Relaxed structures: Au3In2 with Pd on 3 of 12 Au sites and Sb on 2 of 8 In sites

The cell and atoms relaxed within their starting symmetry. The learned potential PET-MAD chose the sites of any additives.

The crystal (Au9In6Pd3Sb2), relaxed in r2SCAN:
20
Lattice="7.3211 0.0215 -0.0771 -1.5273 6.9962 -0.1566 -2.9899 -3.7081 8.2161" pbc="T T T"
Au -1.582 6.822 0.085
In 2.913 6.327 0.927
Au 2.438 1.208 1.006
Sb -0.041 2.78 1.387
Au 5.052 4.504 1.479
Pd 2.074 4.126 2.361
In 1.558 -1.022 2.566
Au -0.966 0.516 2.919
In 4.229 2.275 2.883
Au 1.573 1.66 3.777
Au 5.718 -1.883 4.239
Sb 1.423 4.662 4.989
Pd 0.815 -0.602 5.194
In -1.621 0.756 5.633
Au 3.654 2.617 5.609
Au 0.597 2.361 6.363
In 0.03 -2.814 6.558
In 2.73 0.34 6.934
Pd -2.504 -1.486 7.026
Au -0.043 -0.06 7.887
